Relaxed point defects in BiTiNbO6 (P1)

Each is one defect in a periodic cell, named by the atoms that it adds and removes. Nearby atoms may have rearranged, and its site needn't be the most stable one. Unless it was free, the lattice is the bulk crystal's, which may come from another functional.

Ti in place of one Nb atom (Bi20Nb19O120Ti21, charge -1), relaxed in r2SCAN:
180
Lattice="-0.0779 5.0109 13.3093 -5.9035 11.2362 -6.6683 -13.177 -2.5098 -6.6302" pbc="T T T"
Bi -15.315 9.907 -9.936
O -16.707 7.233 -9.532
O -14.228 8.098 -8.709
Ti -15.072 6.137 -8.499
O -15.832 4.44 -8.372
O -17.128 9.655 -8.132
O -11.853 9.652 -8.138
Nb -17.788 7.891 -8.004
Nb -12.506 7.888 -8.001
O -13.417 5.873 -7.785
O -16.186 6.783 -6.992
O -10.897 6.767 -6.989
Bi -13.179 -2.495 -6.631
Bi -12.167 4.366 -6.63
O -13.832 1.225 -6.071
O -12.837 8.079 -6.08
O -7.554 8.083 -6.099
O -11.279 2.409 -5.551
O -15.573 9.279 -5.562
O -10.291 9.266 -5.563
O -5.004 9.287 -5.582
O -14.12 3.908 -5.391
O -8.828 3.913 -5.41
O -18.415 10.786 -5.407
O -13.134 10.783 -5.413
O -7.85 10.774 -5.42
Ti -12.151 0.504 -5.058
Ti -16.447 7.357 -5.07
Ti -11.139 7.361 -5.057
Ti -5.862 7.373 -5.085
Nb -14.849 2.302 -4.755
Nb -9.548 2.303 -4.781
Nb -13.851 9.171 -4.785
Nb -8.572 9.16 -4.789
O -12.901 -1.085 -4.525
O -11.905 5.776 -4.531
O -6.58 5.772 -4.546
O -10.468 0.361 -4.308
O -14.763 7.226 -4.315
O -9.464 7.21 -4.312
O -4.19 7.239 -4.323
O -13.142 1.499 -3.709
O -7.851 1.498 -3.73
O -12.146 8.366 -3.724
O -6.861 8.361 -3.738
Bi -13.737 5.51 -3.29
Bi -8.371 5.46 -3.258
Bi -3.224 5.479 -3.28
Bi -18.02 12.387 -3.304
Bi -12.732 12.384 -3.317
Bi -7.464 12.395 -3.327
O -9.793 2.893 -2.883
O -4.533 2.873 -2.87
O -14.102 9.731 -2.879
O -8.817 9.732 -2.887
O -12.613 3.733 -2.052
O -7.275 3.728 -2.055
O -2.048 3.75 -2.078
O -16.909 10.605 -2.063
O -11.627 10.602 -2.067
O -6.338 10.613 -2.08
Ti -2.914 1.807 -1.851
Ti -12.462 8.643 -1.85
Ti -7.171 8.655 -1.866
Ti -13.457 1.783 -1.834
Ti -8.104 1.839 -1.843
O -8.908 0.119 -1.713
O -3.645 0.09 -1.729
O -13.217 6.948 -1.713
O -7.91 6.949 -1.709
O -4.923 5.228 -1.502
O -15.533 5.29 -1.464
O -10.229 5.288 -1.47
O -14.535 12.157 -1.479
O -9.252 12.16 -1.49
Nb -10.885 3.523 -1.351
Ti -5.6 3.515 -1.356
Nb -15.186 10.392 -1.35
Nb -9.903 10.393 -1.36
O -5.515 8.389 -1.169
O -11.798 1.515 -1.127
O -6.48 1.528 -1.128
O -1.243 1.533 -1.144
O -16.098 8.383 -1.13
O -10.807 8.385 -1.135
O -9.283 2.419 -0.33
O -3.991 2.405 -0.333
O -13.589 9.275 -0.334
O -8.295 9.284 -0.344
Bi -10.523 0.014 0.005
Bi -5.264 0.029 0.006
Bi -4.321 6.796 -0.047
Bi -14.864 6.875 0.037
Bi -9.554 6.871 0.016
O -5.933 3.751 0.522
O -4.954 10.593 0.548
O -11.234 3.723 0.573
O -15.529 10.588 0.573
O -10.241 10.595 0.564
O -13.97 4.918 1.108
O -8.686 4.909 1.086
O -3.393 4.925 1.091
O -12.977 11.785 1.091
O -7.688 11.793 1.079
O -6.267 6.445 1.237
O -15.809 13.289 1.242
O -10.535 13.288 1.237
O -11.521 6.418 1.253
Ti -4.267 3.013 1.529
Ti -9.543 3.012 1.587
Ti -13.856 9.86 1.598
Ti -8.553 9.882 1.578
Nb -6.938 4.792 1.822
Nb -12.244 4.808 1.88
Nb -16.535 11.685 1.875
Nb -11.258 11.679 1.87
Nb -5.959 11.689 1.85
O -10.286 1.42 2.126
O -5.011 1.426 2.103
O -14.595 8.282 2.128
O -9.295 8.293 2.117
O -4.003 8.29 2.113
O -7.862 2.861 2.333
O -2.583 2.871 2.315
O -12.162 9.732 2.341
O -6.871 9.739 2.323
O -13.156 2.866 2.353
O -10.541 4.006 2.933
O -5.257 4.009 2.902
O -14.834 10.882 2.933
O -9.547 10.88 2.921
O -4.259 10.884 2.903
Bi -5.837 8.01 3.33
Bi -10.139 14.894 3.345
Bi -11.13 8.017 3.359
O -12.494 5.372 3.785
O -7.204 5.364 3.755
O -1.918 5.377 3.775
O -11.501 12.238 3.775
O -6.212 12.247 3.756
O -10.011 6.234 4.591
O -4.731 6.243 4.581
O -9.024 13.111 4.584
Ti -10.851 4.285 4.809
Ti -5.567 4.286 4.774
Ti -9.858 11.156 4.799
Ti -4.572 11.156 4.777
O -11.611 2.588 4.945
O -6.318 2.587 4.924
O -1.041 2.595 4.923
O -10.61 9.456 4.932
O -5.326 9.461 4.912
O -12.919 7.79 5.188
O -7.634 7.791 5.169
O -6.649 14.668 5.156
Nb -13.581 6.026 5.314
Nb -8.277 6.021 5.284
Nb -3.013 6.038 5.311
Nb -7.296 12.901 5.287
O -9.198 4.015 5.522
O -3.916 4.023 5.504
O -8.201 10.891 5.506
O -11.973 4.913 6.33
O -6.685 4.914 6.305
O -1.404 4.918 6.316
O -5.689 11.789 6.299
Bi -7.943 2.512 6.674
Bi -2.674 2.517 6.659
Bi -6.95 9.372 6.655
O -8.625 6.228 7.216
O -3.345 6.24 7.226
O -6.082 7.424 7.749
O -3.642 8.927 7.893
Ti -6.941 5.518 8.229
Ti -1.669 5.52 8.24
Nb -4.368 7.331 8.565
O -7.671 3.922 8.772
O -2.404 3.924 8.772
O -5.257 5.372 8.981
O -2.654 6.519 9.577
